Relaxed crystal structures

V3CrC4 (Pm-3m), relaxed in r2SCAN:
{"group": "Pm-3m", "cell": {"a": 4.148}, "sites": [["Cr", "1a", 0, 0, 0], ["V", "3c", 0, 0.5, 0.5], ["C", "1b", 0.5, 0.5, 0.5], ["C", "3d", 0.5, 0, 0]]}

V3WC4 (Pm-3m), relaxed in r2SCAN:
{"group": "Pm-3m", "cell": {"a": 4.212}, "sites": [["W", "1a", 0, 0, 0], ["V", "3c", 0, 0.5, 0.5], ["C", "1b", 0.5, 0.5, 0.5], ["C", "3d", 0.5, 0, 0]]}

V2WC3 (Immm), relaxed in r2SCAN:
{"group": "Immm", "cell": {"a": 2.992, "b": 8.97, "c": 4.224}, "sites": [["W", "2a", 0, 0, 0], ["V", "4g", 0, 0.3314, 0], ["C", "2c", 0.5, 0.5, 0], ["C", "4h", 0, 0.3284, 0.5]]}

VCrB8 (Pmmm), relaxed in r2SCAN:
{"group": "Pmmm", "cell": {"a": 4.801, "b": 5.51, "c": 2.872}, "sites": [["V", "1a", 0, 0, 0], ["Cr", "1h", 0.5, 0.5, 0.5], ["B", "4y", 0.1983, 0.3422, 0], ["B", "4z", 0.3056, 0.1601, 0.5]]}

VSi4C5 (I-4), relaxed in r2SCAN:
{"group": "I-4", "cell": {"a": 6.923, "c": 4.468}, "sites": [["V", "2a", 0, 0, 0], ["Si", "8g", 0.3987, 0.1973, -0.0005], ["C", "8g", 0.2064, 0.1028, 0.2645], ["C", "2c", 0, 0.5, 0.25]]}

TaVC2 (I41/amd), relaxed in r2SCAN:
{"group": "I4_1/amd", "origin": 1, "cell": {"a": 4.357, "c": 8.625}, "sites": [["Ta", "4a", 0, 0, 0], ["V", "4b", 0, 0, 0.5], ["C", "8e", 0, 0, 0.253]]}

Ta3VC4 (Pm-3m), relaxed in PBEsol:
{"group": "Pm-3m", "cell": {"a": 4.38}, "sites": [["V", "1a", 0, 0, 0], ["Ta", "3c", 0, 0.5, 0.5], ["C", "1b", 0.5, 0.5, 0.5], ["C", "3d", 0.5, 0, 0]]}

VC (Fm-3m), relaxed in PBEsol:
{"group": "Fm-3m", "cell": {"a": 4.117}, "sites": [["V", "4a", 0, 0, 0], ["C", "4b", 0.5, 0.5, 0.5]]}

Ta3CrC4 (Pm-3m), relaxed in r2SCAN:
{"group": "Pm-3m", "cell": {"a": 4.416}, "sites": [["Cr", "1a", 0, 0, 0], ["Ta", "3c", 0, 0.5, 0.5], ["C", "1b", 0.5, 0.5, 0.5], ["C", "3d", 0.5, 0, 0]]}

Ta3CrC4 (Pm-3m), relaxed in PBEsol:
{"group": "Pm-3m", "cell": {"a": 4.382}, "sites": [["Cr", "1a", 0, 0, 0], ["Ta", "3c", 0, 0.5, 0.5], ["C", "1b", 0.5, 0.5, 0.5], ["C", "3d", 0.5, 0, 0]]}

Ta3CrC4 (R-3m), relaxed in r2SCAN:
{"group": "R-3m", "cell": {"a": 3.138, "c": 29.976}, "sites": [["Cr", "3a", 0, 0, 0], ["Ta", "3b", 0, 0, 0.5], ["Ta", "6c", 0, 0, 0.2538], ["C", "6c", 0, 0, 0.3719], ["C", "6c", 0, 0, 0.1234]]}
